Relaxed structures: Fm-3m KI(100) on P-1 HfZrO4(001) [baddeleyite (001)]

1 cell of KI(100) on 1 of HfZrO4(001), with [01-1] along [100]; the film is strained by +4.7% and +3.2% in the plane and −0.8% along its normal. The learned potential PET-MAD placed the film on the substrate, for up to three pairs of terminations. DFT then relaxed up to 6 Å on each side of the interface, with the rest of the substrate held and the rest of the film rigid, and the same atoms of each slab alone.

The interface (8 Hf, 6 I, 6 K, 32 O and 8 Zr atoms), relaxed in r2SCAN+rVV10:
60
Lattice="5.1182 0 0 0.0125 5.1936 0 0 0 53.76" pbc="T T F"
O 2.811 3.72 6.805
O 5.106 1.075 7.148
Zr 1.569 5.01 7.701
Hf 3.939 2.479 7.982
O 0.357 3.677 8.464
O 2.361 1.356 8.871
O 2.75 3.999 9.375
O 4.689 1.725 9.912
Hf 1.266 2.856 10.287
Zr 3.507 0.26 10.668
O 0.067 4.308 11.032
O 1.918 1.36 11.627
O 2.393 3.861 11.937
O 4.216 0.894 12.623
Zr 0.838 4.999 12.898
Hf 3.048 2.41 13.326
O 4.775 3.48 13.603
O 1.483 1.296 14.307
O 1.979 3.943 14.523
O 3.805 1.758 15.226
Hf 0.415 2.828 15.503
Zr 2.624 0.239 15.931
O 4.364 4.344 16.207
O 1.045 1.368 16.919
O 1.555 3.859 17.135
O 3.354 0.883 17.847
Zr 5.094 4.988 18.122
Hf 2.185 2.399 18.55
O 3.913 3.469 18.827
O 0.621 1.284 19.531
O 1.117 3.932 19.747
O 2.943 1.747 20.45
Hf 4.67 2.817 20.727
Zr 1.762 0.228 21.155
O 3.502 4.333 21.43
O 0.194 1.356 22.125
O 0.686 3.855 22.412
O 2.503 0.881 23.056
Zr 4.221 4.974 23.372
Hf 1.32 2.365 23.769
O 3.062 3.441 24.043
O 4.936 1.238 24.695
O 0.271 3.916 25.148
O 2.163 1.609 25.654
Hf 3.771 2.793 25.967
Zr 0.974 0.247 26.429
O 2.713 4.254 26.786
O 4.83 1.652 27.248
K 3.483 2.021 29.509
I 0.845 4.614 29.524
I 3.438 2.12 33.007
K 0.886 4.72 33.001
K 3.443 2.116 36.481
I 0.89 4.712 36.481
I 3.443 2.116 39.959
K 0.89 4.712 39.959
K 3.455 2.125 43.45
I 0.884 4.712 43.434
I 3.445 2.117 46.934
K 0.893 4.715 46.888

The strained slab of Fm-3m KI(100) alone (6 I and 6 K atoms), relaxed in r2SCAN+rVV10:
12
Lattice="5.1182 0 0 0.0125 5.1936 0 0 0 30.72" pbc="T T F"
I 0.895 4.713 6.645
K 3.449 2.115 6.689
I 3.447 2.114 10.148
K 0.895 4.71 10.135
K 3.447 2.111 13.622
I 0.894 4.708 13.622
I 3.447 2.111 17.1
K 0.894 4.708 17.1
K 3.459 2.121 20.59
I 0.888 4.708 20.574
K 0.897 4.711 24.029
I 3.448 2.112 24.075

The interface (8 Hf, 6 I, 6 K, 32 O and 8 Zr atoms), relaxed in r2SCAN+rVV10:
60
Lattice="5.1182 0 0 0.0125 5.1936 0 0 0 53.76" pbc="T T F"
O 3.239 4.133 6.833
O 0.469 1.612 7.153
Hf 2.005 2.866 7.757
Zr 4.379 0.219 7.962
O 0.769 4.178 8.497
O 2.803 1.336 8.893
O 3.156 3.843 9.415
O 5.11 0.973 9.933
Zr 1.675 5.004 10.326
Hf 3.931 2.415 10.709
O 0.477 3.546 11.073
O 2.356 1.329 11.66
O 2.816 3.974 11.976
O 4.668 1.769 12.648
Hf 1.277 2.839 12.925
Zr 3.487 0.25 13.353
O 0.108 4.355 13.628
O 1.907 1.379 14.34
O 2.418 3.871 14.556
O 4.216 0.894 15.268
Zr 0.838 4.999 15.543
Hf 3.048 2.41 15.971
O 4.775 3.48 16.248
O 1.483 1.296 16.952
O 1.979 3.943 17.168
O 3.805 1.758 17.871
Hf 0.415 2.828 18.149
Zr 2.624 0.239 18.576
O 4.364 4.344 18.852
O 1.045 1.368 19.564
O 1.555 3.859 19.78
O 3.354 0.883 20.492
Zr 5.094 4.988 20.767
Hf 2.185 2.399 21.195
O 3.913 3.469 21.472
O 0.631 1.278 22.157
O 1.112 3.928 22.442
O 2.951 1.74 23.086
Hf 4.654 2.824 23.395
Zr 1.764 0.244 23.8
O 3.517 4.351 24.079
O 0.256 1.393 24.73
O 0.706 3.869 25.18
O 2.586 0.985 25.7
Zr 4.201 4.981 26.045
Hf 1.388 2.35 26.427
O 3.112 3.506 26.814
O 0.136 0.993 27.286
K 3.796 0.88 29.502
I 1.135 3.395 29.46
I 3.738 0.71 32.978
K 1.185 3.306 32.956
K 3.742 0.71 36.445
I 1.189 3.306 36.445
I 3.742 0.71 39.923
K 1.189 3.306 39.923
K 3.754 0.719 43.414
I 1.183 3.306 43.398
I 3.743 0.711 46.898
K 1.192 3.309 46.853
